Relaxed crystal structures

Y5Mo2O12 (C2), relaxed in r2SCAN+U+rVV10:
{"group": "C2", "cell": {"a": 12.24, "b": 5.734, "c": 7.466, "beta": 107.98}, "sites": [["Y", "2a", 0, 0, 0], ["Y", "4c", 0.1863, 0.5042, 0.3232], ["Y", "4c", 0.195, 0.4999, 0.861], ["Mo", "2b", 0, 0.238, 0.5], ["Mo", "2b", 0, 0.7942, 0.5], ["O", "4c", 0.0003, 0.0143, 0.2967], ["O", "4c", 0.0006, 0.5127, 0.6837], ["O", "4c", 0.1534, 0.7501, 0.0727], ["O", "4c", 0.156, 0.254, 0.0772], ["O", "4c", 0.1592, 0.7503, 0.5817], ["O", "4c", 0.1685, 0.2657, 0.5834]]}
